Relaxed surfaces of Pr6P5 (C2/m)

Miller indices refer to the conventional cell with roughly a = 7.3 Å, b = 12.6 Å, c = 7.3 Å, beta = 109.5°. A slab's termination, or an adsorbate's site, needn't be the most stable one. Unless it was free, the lattice is the bulk crystal's, which may come from another functional.

A (131) slab (20 P and 24 Pr atoms, net moment 2.1 μB), relaxed in r2SCAN+rVV10:
44
Lattice="9.3509 0 0 3.7479 11.2314 0 0 0 24.6328" pbc="T T F"
P 7.467 3.763 7.826
P 9.328 9.36 7.845
P 3.751 11.204 7.831
P 3.763 1.863 7.895
P 1.903 5.631 7.867
Pr 6.578 0.947 7.984
Pr 10.267 2.796 8.001
Pr 4.649 4.538 7.996
Pr 8.553 6.492 7.996
Pr 12.026 8.494 8.005
Pr 6.598 10.433 8.012
Pr 7.512 3.802 10.826
P 4.69 4.668 10.814
Pr 1.899 5.617 10.81
P 8.424 6.55 10.836
P 12.151 8.439 10.828
P 6.554 10.302 10.835
Pr 3.793 11.212 10.826
Pr 3.684 1.903 10.882
P 10.282 2.802 10.851
Pr 5.599 7.479 10.918
Pr 9.325 9.294 10.856
Pr 6.567 10.305 13.714
P 9.344 0.003 13.796
Pr 6.519 0.936 13.822
P 3.728 1.885 13.819
Pr 10.257 2.75 13.806
P 7.487 3.75 13.782
Pr 4.734 4.649 13.751
Pr 8.373 6.572 13.807
P 5.611 7.482 13.798
Pr 2.841 8.49 13.777
P 9.365 9.345 13.805
Pr 9.216 0.061 16.637
Pr 3.769 2.015 16.636
Pr 7.502 3.757 16.632
Pr 11.191 5.605 16.649
Pr 5.568 7.351 16.621
Pr 9.49 9.29 16.627
P 4.655 4.69 16.738
P 6.515 0.921 16.766
P 0.951 2.79 16.807
P 8.415 6.58 16.801
P 2.838 8.424 16.788

A (10-1) slab (20 P and 24 Pr atoms, net moment 2.1 μB), relaxed in r2SCAN+rVV10:
44
Lattice="8.3666 0 0 0 12.5384 0 0 0 24.6799" pbc="T T F"
P 6.287 6.269 7.842
P 2.102 2.119 7.851
P 6.264 2.073 7.903
P 2.102 10.419 7.851
P 6.264 10.466 7.903
Pr 0.019 0 8.038
Pr 4.158 0 7.996
Pr 4.269 4.071 8.021
Pr 8.277 4.07 8.015
Pr 4.269 8.467 8.021
Pr 8.277 8.469 8.015
Pr 2.061 2.128 10.847
P 4.185 4.169 10.84
Pr 6.272 6.269 10.783
P 4.185 8.369 10.84
Pr 2.061 10.41 10.847
P 0.009 0 10.872
Pr 6.305 2.113 10.903
P 8.362 4.168 10.858
Pr 2.094 6.269 10.944
P 8.362 8.37 10.858
Pr 6.305 10.426 10.903
Pr 8.365 0 13.736
P 2.096 2.101 13.822
P 6.273 2.1 13.84
Pr 0.031 4.141 13.833
Pr 4.153 4.157 13.777
P 2.083 6.269 13.808
Pr 0.031 8.397 13.833
Pr 4.153 8.382 13.777
P 2.096 10.438 13.822
P 6.273 10.438 13.84
Pr 4.186 0 13.897
Pr 2.073 6.269 16.642
Pr 2.181 2.199 16.665
Pr 6.189 2.198 16.659
Pr 6.3 6.269 16.684
Pr 2.181 10.339 16.665
Pr 6.189 10.34 16.659
P 4.171 0 16.838
P 8.356 4.15 16.829
P 4.194 4.196 16.777
P 4.194 8.342 16.777
P 8.356 8.388 16.829

A (110) slab (10 P and 12 Pr atoms, net moment 0.9 μB), relaxed in r2SCAN+rVV10:
22
Lattice="7.2416 0 0 -1.2116 7.1469 0 0 0 26.5347" pbc="T T F"
Pr 0.245 6.179 7.966
P 3.708 0.538 8.259
Pr 6.027 2.166 8.983
P 1.159 3.906 9.182
Pr 3.549 5.526 9.919
P -1.183 7.139 10.224
Pr 2.471 1.636 10.635
P 4.842 3.251 11.264
Pr -0.033 4.97 11.738
P 2.396 6.543 12.291
Pr 5.946 0.973 12.768
Pr 3.712 4.334 13.767
P 6.05 5.911 14.244
Pr 2.45 0.337 14.797
P 4.816 2.056 15.27
Pr -0.054 3.671 15.9
P 2.388 5.315 16.311
Pr 4.898 6.928 16.616
P 1.258 1.401 17.352
Pr 3.631 3.141 17.552
P 5.95 4.769 18.275
Pr 0.96 6.274 18.568

A (13-1) slab (15 P and 18 Pr atoms, net moment 3.1 μB), relaxed in r2SCAN+rVV10:
33
Lattice="8.3666 0 0 2.0914 10.8702 0 0 0 25.6894" pbc="T T F"
Pr 6.298 1.287 8.011
Pr 4.286 4.761 7.983
Pr 8.304 4.767 7.994
P 2.119 5.952 9.306
P 6.283 6.006 9.412
P 4.241 2.424 9.478
P 8.363 2.441 9.467
P 8.369 9.888 9.453
Pr 8.376 7.476 10.874
Pr 2.17 3.538 11.109
Pr 6.273 3.626 11.236
Pr 4.187 7.098 11.158
Pr 4.297 0.11 11.31
Pr 8.273 0.142 11.265
P 2.08 8.424 12.702
P 4.183 4.836 12.845
P 6.284 8.426 12.771
P 2.083 1.247 12.919
P 6.286 1.248 12.987
Pr 8.46 9.531 14.424
Pr 4.069 9.562 14.379
Pr 4.18 2.574 14.532
Pr 2.094 6.047 14.453
Pr 6.196 6.134 14.58
Pr 8.357 2.197 14.816
P 4.125 7.249 16.212
P 8.37 7.231 16.222
P 2.088 10.654 16.236
P 2.083 3.666 16.278
P 6.247 3.721 16.383
Pr 4.081 4.912 17.707
Pr 8.428 4.906 17.695
Pr 2.068 8.385 17.678

A (021) slab (15 P and 18 Pr atoms), relaxed in r2SCAN+rVV10:
33
Lattice="7.2491 0 0 1.2038 9.2731 0 0 0 28.5724" pbc="T T F"
Pr 3.386 3.101 7.927
P 2.271 0.655 8.184
Pr 2.327 7.336 8.717
P 1.217 4.551 8.82
Pr 7.312 1.875 9.548
P 7.289 8.475 9.702
Pr 6.15 5.796 10.186
P 4.8 3.141 10.336
Pr 3.719 0.397 10.78
P 3.643 7.065 11.202
Pr 2.453 4.448 11.6
Pr 1.188 8.27 12.44
P 7.26 5.639 12.77
Pr 5.965 3.014 13.154
P 4.825 0.322 13.491
Pr 4.813 6.926 13.881
P 3.625 4.238 14.286
Pr 2.436 1.551 14.691
P 2.424 8.155 15.082
Pr 1.284 5.463 15.418
P 7.238 2.837 15.803
Pr 6.061 0.207 16.132
Pr 4.796 4.029 16.972
P 3.606 1.412 17.371
Pr 3.53 8.08 17.793
P 2.449 5.336 18.236
Pr 1.099 2.68 18.387
P 7.209 0.002 18.871
Pr 7.186 6.602 19.024
P 6.032 3.926 19.752
Pr 4.922 1.141 19.855
P 4.978 7.822 20.389
Pr 3.864 5.376 20.645

A (010) slab (20 P and 24 Pr atoms, net moment 4.1 μB), relaxed in r2SCAN+rVV10:
44
Lattice="8.3666 0 0 -0.0003 11.8403 0 0 0 28.0984" pbc="T T F"
P 4.183 5.92 7.853
Pr 4.175 3.145 7.993
Pr 4.191 8.695 7.993
P 2.142 2.942 9.836
P 6.227 2.941 9.818
P 2.14 8.9 9.818
P 6.225 8.899 9.836
Pr 2.195 5.902 10.006
Pr 6.171 5.938 10.006
Pr 2.177 0.027 10.052
Pr 6.189 11.814 10.052
Pr 8.305 2.976 11.797
Pr 0.062 8.865 11.797
P 0 0 11.895
P 0 5.92 11.912
P 4.183 0 12.02
Pr 4.247 2.968 11.958
P 4.183 5.92 12.029
Pr 4.119 8.873 11.958
Pr 6.319 0.131 14.049
P 6.341 2.958 14.049
Pr 6.322 5.805 14.049
Pr 2.044 6.036 14.049
P 2.025 8.882 14.049
Pr 2.047 11.71 14.049
P 4.183 0 16.079
Pr 4.247 2.968 16.14
P 4.183 5.92 16.07
Pr 4.119 8.873 16.14
P 0 0 16.203
P 0 5.92 16.186
Pr 8.305 2.976 16.302
Pr 0.062 8.865 16.302
Pr 2.177 0.027 18.047
Pr 6.189 11.814 18.047
Pr 2.195 5.902 18.093
Pr 6.171 5.938 18.093
P 2.142 2.942 18.263
P 6.227 2.941 18.28
P 2.14 8.9 18.28
P 6.225 8.899 18.263
Pr 4.175 3.145 20.106
Pr 4.191 8.695 20.106
P 4.183 5.92 20.245

A (310) slab (25 P and 30 Pr atoms, net moment 4.7 μB), relaxed in r2SCAN+rVV10:
55
Lattice="7.2489 0 0 1.2104 19.1154 0 0 0 28.5439" pbc="T T F"
Pr 7.256 17.278 8.015
Pr 2.55 0.24 8.391
Pr 6.034 2.295 8.751
P 1.127 14.964 9.057
P 4.881 17.062 9.442
P 1.285 19.098 9.794
P 3.671 2.012 10.191
Pr 6.038 10.444 10.21
P 7.146 4.024 10.544
Pr 2.333 12.745 10.533
Pr 6.092 14.806 10.856
Pr 2.411 16.643 11.023
P 7.131 8.243 11.284
P 3.653 10.303 11.542
Pr 6.162 18.789 11.515
Pr 1.212 1.879 11.825
P 7.245 12.299 11.998
Pr 4.872 3.66 12.298
P 3.61 14.369 12.405
Pr 1.009 5.843 12.585
P 7.278 16.458 12.824
Pr 4.844 8.017 13.049
Pr 1.208 9.852 13.2
P 6.057 1.416 13.558
Pr 4.898 12.052 13.645
P 2.424 3.554 13.935
Pr 1.183 14.171 14.062
P 6.039 5.558 14.272
Pr 4.856 16.059 14.482
P 2.404 7.561 14.609
Pr 8.389 18.179 14.899
P 6.02 9.699 14.986
Pr 3.621 1.264 15.344
Pr 7.233 3.098 15.495
P 6.009 13.772 15.72
Pr 3.819 5.272 15.959
P 2.428 15.862 16.139
Pr 7.205 7.455 16.246
P 6.042 17.932 16.546
Pr 3.616 9.236 16.719
P 1.175 0.812 17.002
Pr 7.126 11.442 17.029
P 4.946 2.872 17.26
Pr 3.628 13.588 17.521
Pr 7.196 15.425 17.688
P 4.931 7.092 18
Pr 3.705 17.485 18.011
Pr 6.039 0.671 18.334
P 1.157 9.103 18.353
P 4.754 11.132 18.75
P 1.157 13.168 19.101
P 4.912 15.267 19.487
Pr 6.044 8.82 19.793
Pr 2.278 10.875 20.153
Pr 6.032 12.953 20.529

A (15-2) slab (25 P and 30 Pr atoms, net moment 3.3 μB), relaxed in r2SCAN+rVV10:
55
Lattice="11.0696 0 0 2.3781 13.671 0 0 0 27.3983" pbc="T T F"
Pr 4.735 2.887 8.007
Pr 0.878 4.222 8.34
P 6.22 0.818 8.997
Pr 3.903 6.791 8.961
P 2.405 2.062 9.263
P 9.703 3.492 9.641
P 5.504 4.77 9.923
Pr 3.123 10.943 10.033
Pr 10.196 12.398 10.225
P 1.607 6.037 10.306
Pr 4.034 0.063 10.687
P 4.656 8.741 10.841
Pr 11.15 1.332 10.921
Pr 7.32 2.7 10.979
P 11.859 10.156 11.239
Pr 3.171 3.877 11.586
P 7.978 11.466 11.633
Pr 10.394 5.123 11.946
P 3.982 12.726 11.993
Pr 6.187 6.531 12.183
P 8.685 0.424 12.305
Pr 2.287 7.875 12.449
Pr 9.581 9.355 12.9
P 0.796 3.039 13.142
Pr 5.658 10.567 13.056
P 7.906 4.382 13.334
Pr 12.619 11.922 13.496
P 3.959 5.715 13.699
Pr 8.746 13.18 13.902
P 11.082 7.049 14.064
Pr 2.26 0.864 14.342
P 7.122 8.392 14.257
Pr 9.407 2.075 14.498
Pr 5.631 3.556 14.949
P 10.303 11.007 15.093
Pr 1.731 4.9 15.216
P 6.314 12.375 15.405
Pr 8.594 6.308 15.453
Pr 4.746 7.554 15.813
P 13.388 13.636 15.766
P 7.128 1.275 16.159
Pr 11.667 8.73 16.42
Pr 7.838 10.099 16.477
P 3.262 2.69 16.557
Pr 3.884 11.368 16.712
P 6.311 5.394 17.092
Pr 11.17 12.704 17.173
Pr 4.795 0.488 17.365
P 2.413 6.661 17.475
P 9.284 7.939 17.757
P 5.512 9.369 18.135
Pr 4.015 4.64 18.437
P 12.767 10.613 18.401
Pr 7.04 7.209 19.059
Pr 3.182 8.544 19.392

A (12-1) slab (25 P and 30 Pr atoms, net moment 3.9 μB), relaxed in r2SCAN+rVV10 with the first 22 atoms held:
55
Lattice="8.3666 0 0 -0.0003 17.2454 0 0 0 27.6702" pbc="T T F"
P 0 14.198 12.033
P 4.183 14.206 12.041
Pr 2.15 5.631 12.115
Pr 6.216 5.66 12.084
Pr 4.178 2.115 12.672
Pr 0.005 1.95 12.846
P 2.091 10.655 12.759
Pr 2.032 15.679 13.403
Pr 6.334 15.65 13.434
P 0 7.104 13.477
P 4.183 7.112 13.485
P 6.275 3.543 14.185
P 2.092 3.551 14.193
Pr 4.124 12.25 14.236
Pr 0.059 12.221 14.267
Pr 2.087 8.705 14.824
P 0 0 14.911
Pr 6.28 8.54 14.998
Pr 4.242 4.995 15.586
Pr 8.308 5.024 15.555
P 2.091 13.703 15.637
P 6.275 13.695 15.63
Pr 2.195 9.643 8.009
Pr 6.198 9.649 8.027
P 6.279 15.02 8.598
Pr 4.204 6.128 8.743
P 0.026 11.058 9.094
P 4.181 11.142 9.192
P 2.137 7.592 9.893
P 6.265 7.612 9.891
Pr 8.246 16.329 10.049
Pr 4.305 16.316 10.075
Pr 6.292 12.899 10.329
P 4.192 4.18 10.633
Pr 2.081 12.562 10.715
P 2.081 0.508 11.313
Pr 0.077 9.028 11.295
P 6.282 0.53 11.397
Pr 4.156 9.119 11.386
Pr 6.293 1.505 16.284
Pr 2.021 1.603 16.373
P 0.015 10.164 16.388
P 4.169 10.182 16.366
P 6.273 6.468 17.044
Pr 0.006 15.293 16.994
Pr 4.168 15.161 17.112
Pr 6.27 11.643 17.532
Pr 2.097 11.642 17.565
P 4.189 3.035 17.77
P 8.324 3.033 17.774
P 6.252 16.686 18.494
P 2.088 16.765 18.587
Pr 6.258 4.497 18.92
Pr 4.256 0.992 19.626
Pr 8.258 0.975 19.644

A (26-1) slab (30 P and 36 Pr atoms, net moment 5 μB), relaxed in r2SCAN+rVV10 with the first 30 atoms held:
66
Lattice="12.5514 0 0 2.0858 13.7184 0 0 0 28.0382" pbc="T T F"
P 6.266 2.874 11.788
P 10.451 2.874 11.786
Pr 4.084 11.548 12.182
Pr 8.442 11.519 12.187
Pr 12.541 11.532 12.333
P 4.174 6.383 12.689
P 8.352 6.384 12.7
P 12.548 6.382 12.678
Pr 8.359 1.234 13.044
Pr 4.264 1.218 13.196
Pr 12.458 1.247 13.19
P 2.083 9.892 13.589
P 10.449 9.892 13.592
Pr 6.181 4.848 13.986
Pr 10.539 4.819 13.991
Pr 2.087 4.832 14.137
P 4.18 13.4 14.481
P 8.357 13.401 14.492
P 12.535 13.402 14.503
Pr 12.542 8.252 14.848
Pr 8.447 8.236 14.999
Pr 4.09 8.265 14.994
P 4.18 3.191 15.393
P 12.546 3.192 15.395
Pr 2.17 11.837 15.794
Pr 10.364 11.866 15.789
Pr 6.27 11.85 15.94
P 2.08 6.701 16.306
P 6.277 6.7 16.285
P 10.454 6.7 16.296
Pr 4.152 7.563 8.032
Pr 8.28 7.586 8.018
Pr 6.231 10.992 8.884
P 2.184 6.006 9.148
P 6.221 6.021 9.104
P 10.324 6.127 9.114
Pr 6.34 0.936 9.78
Pr 10.477 0.874 9.792
P 4.169 9.538 9.996
P 8.315 9.546 9.983
Pr 12.417 4.757 10.375
Pr 8.345 4.51 10.527
Pr 4.207 4.558 10.545
P 6.336 13.074 10.786
P 10.474 13.076 10.832
P 14.54 13.112 10.933
Pr 2.188 7.905 11.415
Pr 6.26 7.927 11.385
Pr 10.302 7.941 11.42
Pr 2.097 1.5 16.628
Pr 6.19 1.583 16.775
Pr 10.612 1.438 16.888
P 4.192 10.198 17.233
P 8.379 10.215 17.223
Pr 8.39 4.968 17.349
Pr 4.31 5.079 17.451
Pr 12.39 5.128 17.458
P 2.236 13.624 18.073
P 8.292 0.023 18.213
P 6.25 13.713 18.154
Pr 6.292 8.742 18.302
P 10.381 3.584 18.892
P 6.349 3.659 18.916
Pr 4.202 12.15 19.216
Pr 8.298 12.136 19.209
Pr 8.358 2.18 20.018

A (15-1) slab (25 P and 30 Pr atoms, net moment 5.3 μB), relaxed in r2SCAN+rVV10 with the first 24 atoms held:
55
Lattice="8.3666 0 0 -2.092 16.0734 0 0 0 28.5285" pbc="T T F"
P 6.275 7.362 11.945
P 2.091 7.367 11.955
Pr -0.059 1.148 12.398
Pr 4.242 1.109 12.415
P 0 10.903 12.713
Pr 2.15 4.584 13.029
Pr 6.216 4.623 13.012
P 2.091 14.443 13.482
P 6.275 14.438 13.472
Pr -0.005 8.287 13.821
Pr 4.188 8.067 13.915
P 2.092 1.911 14.254
P 6.275 1.915 14.264
Pr 6.334 11.731 14.724
Pr 2.032 11.77 14.707
P 4.183 5.451 15.023
Pr -0.059 15.245 15.321
Pr 4.242 15.206 15.338
P 2.091 8.987 15.781
P 6.275 8.991 15.791
Pr 4.178 2.836 16.13
Pr 0.005 2.615 16.224
P 0 12.538 16.573
P 4.183 12.533 16.563
Pr -0.043 11.784 7.987
Pr 4.21 11.793 8.016
P -0.019 9.229 8.926
P 4.187 9.282 8.992
Pr 6.276 2.982 9.504
P 2.07 12.761 9.535
P 6.281 12.755 9.596
Pr -0.044 6.596 10.178
Pr 4.221 6.653 10.16
P 6.272 0.428 10.456
Pr 2.018 10.018 10.756
Pr 6.333 10.025 10.788
P -0.012 3.826 11.135
P 4.183 3.825 11.119
Pr 4.174 13.869 11.43
Pr 0.006 13.471 11.627
Pr 2.114 6.306 16.887
Pr 6.19 6.362 17.009
P 6.272 15.999 17.308
Pr 0.082 9.748 17.595
Pr 4.087 9.772 17.583
P 2.087 3.579 18.077
P 6.253 3.621 18.193
Pr 6.273 13.482 18.212
Pr 2.093 13.134 18.34
P 0.009 7.113 18.861
P 4.13 7.128 18.871
P 2.082 10.647 19.593
Pr 0.07 4.489 19.737
Pr 4.078 4.49 19.757
Pr 2.064 7.998 20.492
